Relaxed surfaces of NiH2Cu6Zn2Ru3Os6 (P3m1)

Miller indices refer to the conventional cell with roughly a = 2.7 Å, c = 37.7 Å. A slab's termination, or an adsorbate's site, needn't be the most stable one. Unless it was free, the lattice is the bulk crystal's, which may come from another functional.

A (01-13) slab (30 Cu, 10 H, 5 Ni, 30 Os, 15 Ru and 10 Zn atoms), relaxed in r2SCAN with the first 46 atoms held:
100
Lattice="2.7027 0 0 -1.3514 38.5322 0 0 0 27.928" pbc="T T F"
Cu 1.351 34.186 11.45
Zn 1.351 8.16 11.512
Os 0 21.313 11.455
Ru 0 27.944 11.813
Os 1.351 14.777 11.873
Cu 0 36.264 11.858
Ni 0 0.001 12.231
Os 0 17.075 12.24
Cu 1.351 2.271 12.604
Ru 1.351 10.588 12.649
Os 0 23.75 12.59
Zn 0 30.373 12.95
Cu 0 4.349 13.012
Os 0 12.801 13.033
Os 1.351 26.012 12.964
H 0 37.852 13.151
Cu 1.351 32.529 13.344
Cu 1.351 6.432 13.42
Ru 0 19.477 13.382
H 0 1.11 13.612
Zn 0 8.587 13.814
Os 1.351 21.739 13.756
Cu 0 34.613 13.751
Ru 1.351 28.371 14.114
Os 0 15.204 14.174
Cu 1.351 36.691 14.159
Ni 1.351 0.428 14.532
Os 1.351 17.501 14.542
Cu 0 2.697 14.905
Os 1.351 24.177 14.892
Ru 0 11.015 14.951
Cu 1.351 4.775 15.314
Os 1.351 13.227 15.334
Os 0 26.439 15.266
Zn 1.351 30.8 15.251
H 1.351 38.278 15.452
Cu 0 32.955 15.645
Cu 0 6.858 15.721
Ru 1.351 19.903 15.684
H 1.351 1.537 15.914
Zn 1.351 9.013 16.115
Os 0 22.166 16.058
Cu 1.351 35.039 16.052
Ru 0 28.798 16.416
Os 1.351 15.63 16.476
Cu 0 37.117 16.461
Ru 0 27.034 7.323
Os 0 22.876 8.059
Os 1.351 25.121 8.311
Zn 0 29.625 8.358
Ru 0 18.628 8.863
Cu 1.351 31.775 9.013
Os 1.351 20.878 9.141
H 0 0.531 9.26
Ru 1.351 27.531 9.43
Cu 0 33.902 9.395
Os 0 14.372 9.645
Cu 1.351 36.014 9.726
Os 1.351 16.63 9.933
Ni 0 38.325 10.015
Os 1.351 23.314 10.267
Cu 0 1.963 10.406
Ru 0 10.214 10.469
Os 0 25.587 10.621
Os 1.351 12.386 10.711
Zn 1.351 29.921 10.701
H 1.351 37.545 10.691
Cu 1.351 4.025 10.909
Ru 1.351 19.048 11.063
Cu 0 32.1 11.146
Cu 0 6.085 11.291
H 1.351 0.734 11.414
Ni 0 0.815 16.742
Os 0 17.938 16.861
Cu 1.351 3.027 17.111
Os 0 24.628 17.225
Ru 1.351 11.467 17.298
Cu 0 5.098 17.467
Os 1.351 26.849 17.5
H 1.351 0.082 17.595
Zn 0 31.113 17.598
Os 0 13.682 17.669
Cu 1.351 33.218 17.764
Cu 1.351 7.217 17.865
Ru 0 20.344 18.022
Cu 0 35.306 18.133
Os 1.351 22.591 18.244
H 0 1.789 18.31
Zn 0 9.414 18.273
Cu 1.351 37.37 18.644
Os 0 16.082 18.823
Ni 1.351 1.016 18.983
Os 1.351 18.334 19.054
Cu 0 3.318 19.254
Cu 1.351 5.415 19.554
Ru 0 11.879 19.584
H 0 0.285 19.749
Os 1.351 14.083 19.872
Cu 0 7.55 19.975
Zn 1.351 9.77 20.489
